Relaxed structures from a DFT study of Fe on Ga's site at the As core of the 90° Shockley partial in GaAs (F-43m)

They can include metastable forms and reference structures, such as a clean host or a free molecule. Learned potentials proposed many of the starting structures, and made any amorphous part.

The defect in the dipole's cell (As288FeGa287, charge -3, net moment 4 μB), relaxed in r2SCAN:
576
Lattice="19.6274 -19.6999 0.0151 21.968 19.6999 -0.0305 0 0 16.0337" pbc="T T T"
As 20.427 -16.833 0.02
Ga 22.715 -16.007 0.016
As 22.616 -13.551 0.011
As 15.678 -13.535 0.017
Ga 17.993 -12.717 0.016
As 10.981 -10.256 0.019
As 17.966 -10.253 0.011
Ga 20.284 -9.439 0.007
As 20.318 -6.981 0.007
Ga 29.46 -6.271 0.012
Ga 22.635 -6.157 0.003
Ga 8.594 -6.12 0.018
Ga 15.7 -6.14 0.002
As 29.486 -3.868 0.009
As 8.501 -3.662 0.02
As 22.753 -3.702 0.002
As 36.17 -3.729 0.039
Ga 3.805 -2.872 0.018
Ga 18.19 -2.869 0.001
Ga 25.073 -2.869 -0.002
As 31.382 -0.589 0.011
As 18.533 -0.426 0.001
As 38.12 -0.424 0.015
Ga 1.107 0.407 0.032
As 28.21 2.79 -0.01
As 35.426 2.842 0.023
As 21.154 2.866 -0.004
As 14.365 3 -0.01
Ga 23.497 3.689 -0.003
Ga 37.731 3.697 0
Ga 16.648 3.752 -0.002
As 30.618 6.06 0.008
As 16.715 6.187 0.001
As 23.596 6.15 -0.004
Ga 32.941 6.947 0.002
Ga 19.01 6.995 -0.005
Ga 25.934 6.956 0.001
As 19.022 9.443 -0.002
As 25.954 9.423 -0.004
Ga 14.422 10.231 0.015
Ga 28.281 10.246 0.005
Ga 21.322 10.264 -0.009
As 14.381 12.667 0.047
As 21.275 12.718 -0.01
As 28.248 12.715 -0.007
Ga 16.651 13.526 0.006
Ga 23.579 13.538 -0.012
As 23.47 15.993 -0.016
Ga 18.804 16.822 -0.001
Ga 31.729 -2.962 0.051
As 3.451 -0.42 0.085
Ga 7.91 0.395 0.061
Ga 35.748 0.366 0.111
Ga 30.64 3.542 0.072
Ga 13.888 0.618 0.27
Ga 11.646 0.61 1.305
Ga 12.175 -6.052 1.945
As 12.238 -3.569 1.854
As 10.974 2.931 1.897
Ga 8.705 7.012 1.945
As 16.976 -16.822 2.023
Ga 19.273 -15.995 2.024
As 19.167 -13.539 2.018
As 26.047 -13.511 1.99
Ga 14.478 -12.73 2.022
Ga 21.47 -12.722 2.013
As 21.433 -10.267 2.01
As 28.307 -10.261 1.985
As 14.473 -10.249 2.012
Ga 30.62 -9.501 1.999
Ga 9.818 -9.396 2.027
Ga 16.802 -9.428 2.017
Ga 23.734 -9.44 2.008
As 30.602 -7.084 2.002
As 16.839 -6.961 2.021
As 23.757 -6.993 2.007
As 9.827 -6.9 2.017
Ga 19.175 -6.152 2.014
Ga 26.063 -6.182 1.999
As 5.023 -3.675 2.029
As 19.3 -3.693 2.02
As 26.151 -3.739 1.997
Ga 21.639 -2.862 2.007
Ga 28.448 -2.914 1.99
Ga 14.682 -2.81 1.98
Ga 35.027 -2.81 2.029
As 28.921 -0.517 1.979
As 21.943 -0.414 2.006
As 34.429 -0.436 2.01
Ga 17.501 0.409 2.031
Ga 24.296 0.412 1.967
Ga 39.273 0.417 1.988
As 4.238 2.867 2.005
As 17.723 2.867 2.002
As 24.653 2.86 1.994
Ga 27.05 3.638 1.994
Ga 34.149 3.606 2.022
Ga 6.492 3.75 1.964
Ga 20.031 3.695 2.003
Ga 13.217 3.821 1.968
As 27.104 6.119 1.999
As 34.125 6.103 1.999
As 13.274 6.239 1.997
As 20.135 6.153 1.999
Ga 29.462 6.91 2.019
Ga 15.577 6.994 2.003
Ga 22.448 6.979 1.999
As 15.578 9.428 2.01
As 22.476 9.44 1.997
As 29.47 9.411 2.005
Ga 17.867 10.257 2
Ga 24.793 10.262 1.998
As 17.819 12.702 1.997
As 24.76 12.725 1.995
Ga 20.105 13.532 1.993
Ga 27.079 13.562 1.999
As 19.993 15.981 1.985
Ga 22.273 16.812 1.984
As 21.965 19.269 1.992
Ga 32.857 -6.188 2.062
As 32.794 -3.753 2.111
Ga 7.343 -2.795 2.067
As 15.21 -0.4 2.06
Ga 4.649 0.418 2.072
As 31.825 2.676 2.056
As 7.034 -0.341 2.207
Fe 31.424 0.228 2.28
As 11.756 -0.362 3.636
Ga 35.803 0.382 3.836
Ga 11.189 -2.75 3.915
Ga 27.697 0.337 3.88
Ga 9.861 3.801 3.927
As 9.851 6.232 3.941
As 20.437 -16.829 4.027
Ga 22.726 -16.001 4.027
As 15.686 -13.537 4.02
As 22.618 -13.549 4.018
Ga 17.999 -12.717 4.021
Ga 24.909 -12.725 4.009
As 10.981 -10.263 4.028
As 17.972 -10.257 4.016
As 24.865 -10.28 4.008
Ga 27.161 -9.476 3.995
Ga 13.302 -9.389 4.008
Ga 20.288 -9.441 4.014
As 20.323 -6.985 4.013
As 27.157 -7.049 4.002
As 13.32 -6.898 3.986
Ga 29.466 -6.318 4.002
Ga 22.637 -6.156 4.009
Ga 15.676 -6.11 4.023
Ga 8.671 -6.005 4.027
As 29.448 -3.918 3.982
As 22.755 -3.704 4.007
As 36.207 -3.732 3.988
As 15.772 -3.643 4.033
As 8.697 -3.496 4.034
Ga 3.78 -2.883 4.022
Ga 18.156 -2.851 4.022
Ga 25.074 -2.88 3.994
As 3.446 -0.426 4.025
As 25.36 -0.434 3.982
As 38.167 -0.42 3.979
Ga 1.125 0.414 4.008
Ga 14.056 0.395 4.048
Ga 20.853 0.418 4.036
As 28.19 2.782 4.007
As 35.443 2.847 3.997
As 14.29 2.869 3.956
As 21.162 2.869 4.005
As 7.577 2.995 3.993
Ga 30.645 3.518 4.031
Ga 16.587 3.683 4
Ga 23.504 3.693 3.994
Ga 37.745 3.7 3.992
As 30.619 6.044 4.039
As 16.686 6.139 4.003
As 23.606 6.159 3.999
Ga 32.944 6.937 4.002
Ga 12.143 7.019 4
Ga 18.987 6.965 4.001
Ga 25.944 6.974 3.994
As 12.132 9.442 4.004
As 19.01 9.418 3.998
As 25.975 9.448 3.998
Ga 14.432 10.233 4.009
Ga 21.311 10.249 4
Ga 28.309 10.288 3.999
As 14.401 12.664 4.017
As 21.267 12.705 3.996
As 28.307 12.777 3.996
Ga 16.67 13.525 3.998
Ga 23.569 13.527 3.997
As 23.453 15.982 3.991
Ga 18.836 16.825 3.986
As 18.507 -0.408 4.083
Ga 31.654 -2.996 4.172
Ga 8.072 0.606 4.294
As 31.181 -0.607 4.645
Ga 10.31 0.599 5.331
As 28.898 -0.62 5.776
As 34.868 -0.454 5.917
As 10.945 2.921 5.908
As 16.968 -16.824 6.031
Ga 19.271 -16 6.033
As 19.165 -13.541 6.028
As 26.046 -13.507 6.027
Ga 14.505 -12.709 6.02
Ga 21.47 -12.724 6.025
As 21.433 -10.268 6.021
As 28.312 -10.261 5.999
As 14.483 -10.237 6.009
Ga 30.614 -9.475 6.023
Ga 9.818 -9.397 6.027
Ga 16.812 -9.426 6.018
Ga 23.734 -9.442 6.011
As 30.609 -7.052 6.025
As 16.85 -6.965 6.013
As 23.757 -6.994 6.013
As 9.825 -6.903 6.03
Ga 19.183 -6.153 6.016
Ga 26.065 -6.195 6.007
Ga 12.171 -6.053 6.01
As 26.136 -3.753 6.007
As 4.997 -3.706 6.018
As 19.311 -3.699 6.012
As 12.224 -3.565 6.009
Ga 28.443 -3.011 5.972
Ga 21.65 -2.866 6.012
Ga 35.088 -2.917 5.996
Ga 7.302 -2.815 6.017
As 21.981 -0.42 6.02
Ga 24.308 0.424 5.994
Ga 39.295 0.42 5.973
As 4.234 2.873 6.02
As 17.702 2.864 6.011
As 24.641 2.871 6.002
Ga 13.237 3.714 5.97
Ga 20.024 3.686 6.006
Ga 27.019 3.667 5.975
Ga 34.251 3.665 6.018
Ga 6.498 3.753 6.023
As 20.129 6.147 6.007
As 27.093 6.139 6.002
As 34.158 6.14 6.007
As 13.262 6.162 5.988
Ga 29.443 6.943 6.009
Ga 8.712 7.004 5.963
Ga 15.558 6.969 6.003
Ga 22.446 6.969 6.002
As 15.572 9.411 6.008
As 22.472 9.43 6.004
As 29.463 9.432 6.007
Ga 17.866 10.236 6
Ga 24.79 10.247 6.002
As 17.828 12.681 5.99
As 24.75 12.708 6
Ga 20.111 13.529 6
Ga 27.066 13.539 5.995
As 20.004 15.982 5.99
Ga 22.284 16.819 5.998
As 22.01 19.282 6
Ga 32.906 -6.272 6.054
As 32.874 -3.851 6.088
Ga 14.636 -2.781 6.06
As 6.752 -0.404 6.098
Ga 4.471 0.409 6.064
Ga 17.322 0.419 6.08
As 31.934 2.781 6.097
As 14.928 -0.331 6.202
Ga 32.592 0.37 6.342
As 10.197 -0.388 7.641
Ga 10.81 -2.776 7.916
As 25.489 -0.425 7.944
Ga 27.89 0.385 7.881
Ga 35.928 0.368 7.924
Ga 9.874 3.77 7.927
As 20.436 -16.829 8.04
Ga 22.723 -16 8.036
As 15.68 -13.536 8.031
As 22.626 -13.541 8.029
Ga 17.998 -12.715 8.033
Ga 24.907 -12.679 8.019
As 10.981 -10.257 8.035
As 17.968 -10.252 8.028
As 24.88 -10.237 8.017
Ga 13.311 -9.419 8.016
Ga 20.287 -9.436 8.025
Ga 27.185 -9.433 8.003
As 20.322 -6.977 8.024
As 27.204 -6.99 8.012
As 13.351 -6.944 7.992
Ga 22.642 -6.152 8.019
Ga 29.513 -6.198 8.024
Ga 8.592 -6.119 8.035
Ga 15.699 -6.14 8.02
As 29.565 -3.75 8.015
As 36.229 -3.789 7.99
As 8.498 -3.661 8.038
As 15.829 -3.684 8.015
As 22.764 -3.694 8.019
Ga 3.807 -2.874 8.039
Ga 18.19 -2.867 8.021
Ga 25.09 -2.866 8.007
As 18.539 -0.423 8.023
As 38.24 -0.437 7.997
Ga 20.869 0.418 8.012
As 28.2 2.834 7.971
As 35.451 2.816 8.022
As 7.631 2.876 8.003
As 21.156 2.869 8.014
As 14.365 2.998 8.007
Ga 30.613 3.599 8.037
Ga 23.499 3.692 8.008
Ga 37.754 3.7 8.015
Ga 16.648 3.755 8.014
As 30.609 6.093 8.017
As 9.843 6.203 7.961
As 16.714 6.19 8.011
As 23.594 6.152 8.012
Ga 32.944 6.946 8.007
Ga 12.141 6.982 7.989
Ga 19.009 6.996 8.011
Ga 25.932 6.954 8.012
As 12.135 9.41 7.998
As 19.021 9.443 8.011
As 25.953 9.422 8.012
Ga 14.435 10.202 8.019
Ga 28.279 10.247 8.014
Ga 21.322 10.261 8.009
As 14.409 12.631 8.043
As 21.277 12.715 8.007
As 28.245 12.716 8.008
Ga 16.686 13.474 7.998
Ga 23.581 13.536 8.007
As 23.472 15.991 8.004
Ga 18.849 16.798 7.999
As 3.463 -0.421 8.111
Ga 1.128 0.412 8.064
Ga 7.906 0.394 8.081
Ga 31.885 -3.03 8.151
Ga 13.887 0.618 8.289
As 32.46 -0.646 8.609
Ga 11.644 0.608 9.322
As 34.699 -0.617 9.796
As 12.238 -3.568 9.871
As 10.973 2.93 9.913
As 16.984 -16.822 10.042
Ga 19.283 -15.992 10.044
As 19.17 -13.537 10.035
As 26.047 -13.509 10.008
Ga 14.468 -12.753 10.036
Ga 21.474 -12.718 10.03
As 14.465 -10.265 10.028
As 21.44 -10.262 10.026
As 28.305 -10.26 10.003
Ga 30.615 -9.504 10.013
Ga 9.818 -9.395 10.043
Ga 16.797 -9.436 10.034
Ga 23.742 -9.431 10.024
As 30.602 -7.082 10.02
As 16.838 -6.966 10.038
As 23.771 -6.98 10.021
As 9.826 -6.899 10.033
Ga 19.175 -6.153 10.03
Ga 26.079 -6.164 10.014
Ga 12.175 -6.051 9.961
As 19.306 -3.692 10.036
As 26.177 -3.713 10.012
Ga 35.11 -3.03 10.011
Ga 21.648 -2.859 10.022
Ga 28.492 -2.921 10.023
Ga 14.682 -2.809 9.998
As 28.777 -0.466 9.957
As 21.988 -0.412 10.015
Ga 17.502 0.413 10.05
Ga 24.364 0.411 9.98
Ga 39.277 0.421 10.018
As 4.239 2.867 10.026
As 17.725 2.872 10.019
As 24.658 2.862 10.007
Ga 27.045 3.636 10.018
Ga 34.15 3.554 10.015
Ga 20.033 3.699 10.022
Ga 6.492 3.75 9.983
Ga 13.217 3.819 9.984
As 27.103 6.117 10.013
As 34.104 6.066 10.009
As 13.275 6.235 10.013
As 20.133 6.157 10.018
Ga 29.449 6.931 10.034
Ga 8.705 7.011 9.962
Ga 15.58 6.986 10.019
Ga 22.449 6.979 10.019
As 15.583 9.417 10.027
As 22.474 9.439 10.018
As 29.466 9.424 10.019
Ga 17.87 10.248 10.02
Ga 24.793 10.258 10.017
As 17.825 12.693 10.021
As 24.758 12.722 10.016
Ga 20.111 13.523 10.014
Ga 27.077 13.559 10.018
As 19.999 15.974 10.01
Ga 22.278 16.81 10.008
As 21.966 19.268 10.02
Ga 32.898 -6.326 10.087
As 5.021 -3.678 10.051
Ga 7.34 -2.796 10.086
As 15.211 -0.399 10.078
Ga 4.649 0.418 10.1
As 31.71 2.77 10.089
As 32.875 -3.915 10.16
As 7.033 -0.342 10.229
Ga 31.068 0.373 10.29
As 11.756 -0.362 11.652
Ga 11.189 -2.751 11.932
Ga 9.861 3.798 11.943
As 20.437 -16.83 12.049
Ga 22.727 -16.001 12.047
As 15.673 -13.551 12.037
As 22.618 -13.549 12.035
Ga 17.992 -12.726 12.036
Ga 24.909 -12.723 12.026
As 10.982 -10.264 12.04
As 17.968 -10.264 12.032
As 24.866 -10.276 12.025
Ga 27.162 -9.47 12.013
Ga 13.302 -9.391 12.023
Ga 20.286 -9.444 12.029
As 20.326 -6.986 12.027
As 27.16 -7.038 12.019
As 13.321 -6.899 12.001
Ga 29.466 -6.298 12.02
Ga 22.641 -6.153 12.023
Ga 15.677 -6.11 12.039
Ga 8.671 -6.006 12.044
As 29.479 -3.888 12.018
As 22.766 -3.699 12.02
As 15.775 -3.643 12.048
Ga 3.776 -2.884 12.044
Ga 25.088 -2.872 12.02
Ga 18.159 -2.849 12.035
As 25.406 -0.428 12.02
As 38.082 -0.432 11.961
Ga 27.766 0.34 12.041
Ga 1.106 0.41 12.044
Ga 20.875 0.416 12.043
Ga 35.69 0.393 11.963
As 28.179 2.802 12.047
As 35.41 2.846 12.014
As 14.291 2.87 11.973
As 21.168 2.868 12.021
As 7.577 2.993 12.01
Ga 16.588 3.686 12.018
Ga 23.513 3.688 12.02
Ga 37.741 3.683 12.005
As 16.686 6.141 12.025
As 9.849 6.227 11.956
As 23.609 6.154 12.017
Ga 32.944 6.936 12.022
Ga 12.14 7.014 12.014
Ga 18.986 6.968 12.023
Ga 25.948 6.964 12.02
As 12.131 9.435 12.016
As 19.006 9.423 12.026
As 25.976 9.441 12.016
Ga 14.44 10.195 12.039
Ga 21.309 10.25 12.023
Ga 28.307 10.287 12.021
As 21.263 12.706 12.024
As 28.307 12.776 12.015
Ga 16.675 13.497 12.033
Ga 23.566 13.527 12.018
As 23.447 15.982 12.017
Ga 18.835 16.815 12.009
As 36.215 -3.757 12.057
As 8.698 -3.497 12.051
Ga 31.725 -3.032 12.134
As 3.433 -0.428 12.05
As 18.521 -0.406 12.093
Ga 14.055 0.396 12.064
Ga 30.592 3.599 12.107
As 30.604 6.091 12.061
As 14.416 12.614 12.068
Ga 8.075 0.604 12.312
As 31.285 -0.651 12.462
Ga 10.312 0.599 13.348
As 10.946 2.922 13.924
Ga 19.258 -16.008 14.048
As 19.157 -13.548 14.044
As 26.044 -13.511 14.043
Ga 14.503 -12.709 14.042
Ga 21.463 -12.729 14.04
As 21.428 -10.272 14.036
As 28.305 -10.269 14.014
As 14.483 -10.237 14.024
Ga 30.608 -9.484 14.032
Ga 9.819 -9.399 14.045
Ga 16.812 -9.427 14.035
Ga 23.73 -9.443 14.026
As 30.591 -7.067 14.039
As 16.851 -6.966 14.028
As 23.753 -6.994 14.029
As 9.826 -6.904 14.045
Ga 19.185 -6.154 14.03
Ga 26.06 -6.188 14.025
Ga 12.172 -6.053 14.025
As 4.998 -3.707 14.036
As 19.313 -3.699 14.025
As 26.141 -3.744 14.028
As 12.226 -3.565 14.024
Ga 28.453 -2.993 14.027
Ga 21.653 -2.868 14.026
Ga 7.303 -2.816 14.034
As 28.959 -0.603 13.965
As 34.803 -0.469 14.036
As 21.987 -0.422 14.035
Ga 24.319 0.415 14.03
Ga 39.189 0.406 14.014
As 4.234 2.87 14.037
As 17.703 2.864 14.027
As 24.647 2.865 14.03
Ga 13.237 3.715 13.987
Ga 20.026 3.684 14.022
Ga 27.028 3.656 14.046
Ga 6.498 3.751 14.039
As 20.13 6.146 14.024
As 27.096 6.132 14.031
As 34.156 6.148 14.027
As 13.261 6.163 14.005
Ga 8.709 6.998 13.977
Ga 15.559 6.967 14.03
Ga 22.448 6.967 14.021
As 15.571 9.408 14.049
As 22.473 9.428 14.022
As 29.463 9.435 14.032
Ga 17.86 10.246 14.031
Ga 24.791 10.245 14.02
As 17.815 12.695 14.042
As 24.751 12.707 14.017
Ga 20.099 13.538 14.026
Ga 27.066 13.537 14.014
As 19.983 15.994 14.028
Ga 22.267 16.824 14.021
As 21.941 19.282 14.015
As 16.948 -16.829 14.05
Ga 32.884 -6.28 14.073
As 32.836 -3.866 14.112
Ga 35.042 -2.928 14.052
Ga 14.638 -2.78 14.075
As 6.752 -0.405 14.115
Ga 4.471 0.407 14.08
Ga 17.326 0.419 14.09
As 31.916 2.803 14.084
Ga 34.225 3.677 14.054
Ga 29.442 6.948 14.057
As 14.93 -0.331 14.215
Ga 32.531 0.391 14.209
As 10.201 -0.389 15.657
Ga 10.812 -2.777 15.932
Ga 9.876 3.771 15.944
Ga 24.896 -12.695 16.035
As 24.861 -10.258 16.033
Ga 27.162 -9.466 16.018
Ga 13.311 -9.418 16.033
As 27.16 -7.036 16.028
As 13.352 -6.942 16.008
As 15.829 -3.684 16.03
As 25.443 -0.432 16.009
Ga 27.855 0.318 16.003
Ga 20.859 0.416 16.021
As 7.633 2.876 16.019
As 9.843 6.204 15.977
Ga 12.141 6.986 16.006
As 12.131 9.414 16.013
